Relaxed structures: P42/mnm IrO2(110) on P42/mnm MgF2(110)

1 cell of IrO2(110) on 1 of MgF2(110), with [001] along [001]; the film is strained by +2.6% and −4.2% in the plane and +1.5% along its normal. The learned potential PET-MAD placed the film on the substrate, for up to three pairs of terminations. DFT then relaxed up to 6 Å on each side of the interface, with the rest of the substrate held and the rest of the film rigid, and the same atoms of each slab alone.

The interface (24 F, 8 Ir, 12 Mg and 16 O atoms), relaxed in r2SCAN+rVV10:
60
Lattice="3.0267 0 0 0 6.4861 0 0 0 44.8" pbc="T T F"
F 3.024 0.006 6.532
Mg 1.512 0.001 7.683
F 1.515 2.018 7.73
F 1.515 4.469 7.719
Mg 0.002 3.244 7.938
F 3.025 6.482 9.088
F 0 3.248 9.845
Mg 0 0 11.061
F 1.514 1.288 11.094
Mg 1.513 3.245 11.142
F 1.514 5.201 11.1
F 0 3.243 12.392
F 0 0 13.076
Mg 1.513 0 14.356
F 1.513 1.963 14.356
Mg 0 3.243 14.356
F 1.513 4.523 14.356
F 0 0 15.635
F 0 3.243 16.319
Mg 0 0 17.599
F 1.513 1.28 17.599
Mg 1.513 3.243 17.599
F 1.513 5.206 17.599
F 0 3.243 18.878
F 0 0 19.562
F 1.513 1.964 20.849
Mg 0 3.243 20.835
F 1.513 4.521 20.849
Mg 1.513 0 20.86
F 0 6.485 22.146
F 3.026 3.243 22.805
F 1.513 1.293 24.091
Mg 1.513 3.243 24.053
F 1.513 5.192 24.091
Mg 3.026 6.485 24.142
F 3.026 3.243 25.367
O 0 6.485 26.149
Ir 1.513 0 27.402
O 1.513 1.961 27.397
Ir 3.026 3.243 27.439
O 1.513 4.525 27.399
O 0 0.001 28.664
O 3.026 3.242 29.358
O 1.513 1.274 30.613
Ir 1.513 3.243 30.614
O 1.513 5.211 30.608
Ir 3.026 6.485 30.608
O 3.026 3.246 31.87
O 3.026 6.479 32.564
O 1.513 1.96 33.834
Ir 3.026 3.237 33.832
O 1.512 4.511 33.833
Ir 1.513 6.479 33.827
O 3.025 6.465 35.072
O 3.025 3.244 35.781
Ir 0 0.011 36.983
O 1.514 1.278 37.127
Ir 1.512 3.253 37.08
O 1.514 5.225 37.113
O 3.025 3.254 38.274

The slab of P42/mnm MgF2(110) alone (24 F and 12 Mg atoms), relaxed in r2SCAN+rVV10:
36
Lattice="3.0267 0 0 0 6.4861 0 0 0 32" pbc="T T F"
F 3.024 0.006 6.553
Mg 1.512 0.001 7.704
F 1.515 4.469 7.74
F 1.515 2.018 7.752
Mg 0.002 3.244 7.959
F 3.025 6.482 9.11
F 0 3.248 9.866
Mg 0 0 11.083
F 1.514 1.288 11.116
F 1.514 5.201 11.121
Mg 1.513 3.245 11.163
F 0 3.243 12.414
F 0 0 13.097
Mg 1.513 0 14.377
F 1.513 1.963 14.377
Mg 0 3.243 14.377
F 1.513 4.523 14.377
F 0 0 15.656
F 0 3.243 16.34
Mg 0 0 17.62
F 1.513 1.28 17.62
Mg 1.513 3.243 17.62
F 1.513 5.206 17.62
F 0 3.243 18.9
F 0 0 19.583
Mg 1.513 0 20.836
F 1.513 1.957 20.875
Mg 0 3.243 20.917
F 1.513 4.529 20.876
F 0 6.485 22.132
F 0 3.243 22.887
Mg 0 6.485 24.046
F 1.513 1.225 24.244
F 1.513 5.259 24.243
Mg 1.514 3.242 24.31
F 0 3.242 25.445

The strained slab of P42/mnm IrO2(110) alone (8 Ir and 16 O atoms), relaxed in r2SCAN+rVV10:
24
Lattice="3.0267 0 0 0 6.4861 0 0 0 25.6" pbc="T T F"
O 0.001 0.03 6.735
Ir 1.514 0.053 7.941
O 1.514 2.019 7.914
O 1.514 4.567 7.949
Ir 0.001 3.297 8.03
O 0.001 0.037 9.23
O 0.001 3.156 9.936
O 1.514 1.268 11.204
Ir 1.514 3.238 11.19
O 1.514 5.206 11.154
Ir 0.001 6.484 11.176
O 0.001 3.248 12.453
O 0.001 6.481 13.147
O 1.514 1.962 14.416
Ir 0.001 3.239 14.415
O 1.514 4.513 14.416
Ir 1.514 6.481 14.41
O 0 6.467 15.655
O 0 3.247 16.363
Ir 0.001 0.013 17.566
O 1.515 1.281 17.71
Ir 1.514 3.255 17.663
O 1.515 5.227 17.695
O 0 3.256 18.857
